Relaxed structures from a DFT study of a Si dangling bond (backed by three O) near the interface of SiO2 on the polar faces of 4H-SiC

They can include metastable forms and reference structures, such as a clean host or a free molecule. Learned potentials proposed many of the starting structures, and made any amorphous part.

A reaction's end (C91H11NO63Si120), relaxed in HSE06:
286
Lattice="11.0972 0 0 -0.4268 11.089 0 -0.8096 0.6209 25.9901" pbc="T T T"
C 4.051 4.632 0.515
C 3.16 7.625 0.636
C 7.957 1.048 0.741
C 4.929 1.631 0.658
C 0.963 5.301 0.734
C 6.147 6.862 0.713
C 8.265 9.031 0.71
C 10.844 0.113 0.777
C 1.88 2.381 0.772
C 10.007 3.051 0.801
C 7.025 3.89 0.788
C 9.177 6.069 0.815
C 0.175 8.29 0.815
C 5.299 9.817 0.79
C 2.31 10.561 0.771
Si 3.621 2.895 1.244
Si 2.744 5.852 1.182
Si 5.729 5.128 1.303
Si 4.868 8.086 1.341
Si 7.027 10.327 1.28
Si 1.452 0.662 1.392
Si 6.591 2.175 1.361
Si 0.6 3.579 1.396
Si 8.73 4.32 1.4
Si -0.233 6.585 1.447
Si 7.846 7.322 1.357
Si 1.888 8.819 1.354
Si 9.974 9.5 1.386
Si 4.028 11.042 1.372
Si 9.626 1.365 1.508
C 2.745 5.843 3.131
C 6.588 2.152 3.244
C 3.615 2.897 3.168
C 5.721 5.112 3.201
C 7.869 7.32 3.238
C 4.871 8.073 3.222
C 1.9 8.805 3.239
C 7.028 10.313 3.197
C 4.029 11.036 3.248
C 1.463 0.668 3.268
C 9.596 1.388 3.34
C 0.614 3.609 3.271
C 8.73 4.357 3.27
C -0.227 6.572 3.297
C 9.993 9.521 3.265
Si 5.304 3.387 3.848
Si 2.337 4.126 3.826
Si 4.442 6.342 3.828
Si 6.586 8.572 3.839
Si 6.166 0.429 3.866
Si 3.18 1.179 3.862
Si 0.205 1.896 3.927
Si 8.293 2.634 3.895
Si 10.44 4.844 3.897
Si 7.431 5.595 3.858
Si 1.492 7.072 3.856
Si 9.575 7.804 3.892
Si 3.601 9.307 3.87
Si 0.613 10.026 3.885
Si 8.72 10.751 3.904
C 5.308 3.381 5.745
C 2.34 4.126 5.735
C 7.437 5.597 5.747
C 4.449 6.344 5.729
C 1.49 7.074 5.748
C 6.585 8.567 5.736
C 6.165 0.417 5.755
C 3.18 1.174 5.761
C 0.197 1.898 5.798
C 8.292 2.633 5.773
C 10.439 4.849 5.772
C 9.58 7.808 5.772
C 3.603 9.305 5.761
C 0.617 10.03 5.776
C 8.719 10.755 5.781
Si 1.478 0.669 6.404
Si 9.574 1.396 6.386
Si 6.581 2.138 6.378
Si 3.609 2.894 6.388
Si 0.637 3.63 6.381
Si 8.723 4.362 6.373
Si 5.725 5.112 6.361
Si 2.759 5.845 6.383
Si -0.22 6.579 6.371
Si 7.86 7.329 6.362
Si 4.88 8.068 6.371
Si 1.904 8.799 6.39
Si 10.006 9.532 6.399
Si 7.01 10.278 6.397
Si 4.033 11.027 6.391
C 8.728 4.36 8.248
C 5.723 5.115 8.242
C -0.214 6.584 8.244
C 7.858 7.336 8.235
C 1.477 0.673 8.291
C 9.574 1.393 8.256
C 6.578 2.129 8.258
C 3.611 2.888 8.284
C 0.643 3.631 8.257
C 2.757 5.844 8.278
C 4.884 8.067 8.264
C 1.905 8.799 8.278
C 10.008 9.538 8.28
C 7.011 10.283 8.285
C 4.032 11.024 8.286
Si 10.038 3.108 8.846
Si 6.988 3.861 8.834
Si 9.16 6.118 8.822
Si 7.871 0.921 8.915
Si 4.88 1.655 8.94
Si 1.908 2.404 8.924
Si 4.031 4.611 8.918
Si 1.051 5.349 8.91
Si 6.161 6.834 8.887
Si 3.187 7.568 8.915
Si 0.195 8.303 8.898
Si 8.293 9.049 8.901
Si 5.305 9.786 8.921
Si 2.329 10.526 8.914
Si -0.667 11.269 8.906
C 10.051 3.097 10.704
C 6.981 3.851 10.682
C 9.161 6.125 10.668
C 7.876 0.926 10.822
C 1.907 2.413 10.827
C 4.037 4.612 10.822
C 1.051 5.345 10.817
C 6.164 6.833 10.781
C 3.192 7.57 10.818
C 0.191 8.297 10.784
C 8.293 9.049 10.792
C 5.307 9.786 10.822
C 2.326 10.527 10.799
C -0.67 11.278 10.794
C 4.878 1.654 10.866
Si 8.73 4.358 11.087
Si 1.471 0.679 11.403
Si 9.586 1.43 11.449
Si 6.604 2.168 11.448
Si 5.77 5.096 11.387
Si -0.259 6.564 11.393
Si 7.88 7.302 11.384
Si 1.894 8.801 11.411
Si 10.012 9.545 11.388
Si 7.018 10.283 11.435
Si 3.6 2.905 11.502
Si 0.602 3.624 11.454
Si 2.764 5.846 11.454
Si 4.9 8.062 11.463
Si 4.02 11.001 11.476
C 8.739 4.341 12.809
C 1.476 0.681 13.259
C 5.818 5.085 13.265
C -0.285 6.534 13.291
C 7.9 7.272 13.277
C 1.874 8.798 13.28
C 10.015 9.561 13.254
C 7.018 10.284 13.322
C 9.583 1.457 13.421
C 6.62 2.181 13.377
C 0.562 3.628 13.403
C 2.784 5.862 13.358
C 4.919 8.056 13.404
C 4.018 10.982 13.396
C 3.582 2.927 13.465
Si 10.193 4.795 13.838
Si 7.638 5.439 13.786
Si 9.596 7.817 13.836
Si 8.356 2.885 13.867
Si 4.557 6.298 13.927
Si 1.42 7.075 13.891
Si 0.616 10.048 13.873
Si 8.729 10.78 13.917
Si 6.168 0.434 13.96
Si 3.161 1.15 13.957
Si 0.224 1.875 13.986
Si 5.353 3.42 13.964
Si 2.241 4.201 14.041
Si 6.665 8.53 13.956
Si 3.55 9.216 14.022
C 8.72 4.41 15.124
H 1.259 7.15 15.338
O 9.545 7.95 15.464
O 0.665 10.213 15.517
O 8.741 10.523 15.546
O 6.059 0.451 15.576
O 2.953 1.024 15.585
O 0.429 1.656 15.646
O 5.537 3.638 15.591
O 4.798 6.156 15.554
O 7.001 8.571 15.585
O 3.296 8.936 15.629
O 1.963 4.495 15.653
Si 8.499 9.014 16.112
Si 1.529 0.539 16.208
H 8.704 4.448 16.209
Si 5.184 4.91 16.533
Si 6.228 0.777 17.134
H 10.402 1.729 17.073
Si 2.397 5.128 17.09
O 2.466 6.742 17.088
Si 3.079 8.247 17.096
O 7.457 1.807 17.297
O 3.862 4.525 17.373
O 4.896 1.487 17.737
O 6.243 5.282 17.686
O 4.554 8.26 17.729
O 8.775 8.966 17.677
O 1.227 11.484 17.808
O 10.016 1.51 17.931
O 6.101 10.448 17.867
O 2.072 9.081 18.052
O 1.503 4.584 18.328
Si 8.621 2.159 18.359
O 8.771 3.78 18.46
Si 5.597 9.097 18.605
O 8.978 6.492 18.664
Si 8.408 7.993 18.907
Si 1.481 10.309 18.923
O 6.797 8.089 19.008
Si 4.55 2.23 19.138
O 2.982 2.595 19.28
Si 5.882 5.058 19.298
O 5.447 3.512 19.428
Si 8.739 5.076 19.429
Si 1.861 3.685 19.641
O 0.077 10.019 19.654
O 8.168 1.481 19.758
N 4.744 6.09 19.963
O 4.886 9.555 19.972
O 7.282 5.218 20.094
O 2.524 10.646 20.137
O 0.518 2.971 20.187
O 9.057 8.585 20.247
O 4.963 1.163 20.27
H 3.893 5.718 20.347
H 5.05 6.919 20.442
O 9.824 4.852 20.601
Si 4.069 10.762 20.648
Si 10.09 9.689 20.803
O 2.39 4.632 20.886
Si 8.658 1.163 21.258
Si -0.527 3.584 21.277
O 9.237 10.977 21.284
O 9.516 2.462 21.725
O 1.043 6.682 21.774
O -0.245 9.013 22.065
O 7.339 0.919 22.185
Si 1.618 5.225 22.194
O 4.517 10.671 22.203
H 6.707 4.132 22.307
O 0.383 4.195 22.492
H 6.163 3.767 22.659
Si 0.188 7.637 22.765
Si 5.617 11.521 23.053
O 9.966 6.795 23.226
O 2.514 5.471 23.517
O 5.207 1.556 23.832
O 1.145 7.923 24.044
O 8.835 4.465 24.131
O 4.12 3.696 24.249
O 9.745 2.031 24.335
O 5.053 6 24.325
O 3.927 8.194 24.284
O 6.664 8.247 24.302
O 6.161 10.652 24.289
O 2.618 1.587 24.385
O 2.372 10.122 24.35
O 8.704 10.377 24.357
O -0.009 11.253 24.351
Si 9.588 5.881 24.495
Si 3.667 5.168 24.622
Si 4.075 2.197 24.763
Si 5.304 7.518 24.838
Si 2.432 8.569 24.778
Si 7.306 9.675 24.846
Si 1.49 11.326 24.921
Si 9.623 11.63 24.906
Si 8.789 3.123 25.068
O -0.1 5.675 25.311
O 7.437 2.147 25.356
O 8.549 6.767 25.374
H 0.989 3.009 25.668
H 6.246 4.498 25.684
H -0.653 8.865 25.711
H 4.459 10.449 25.688
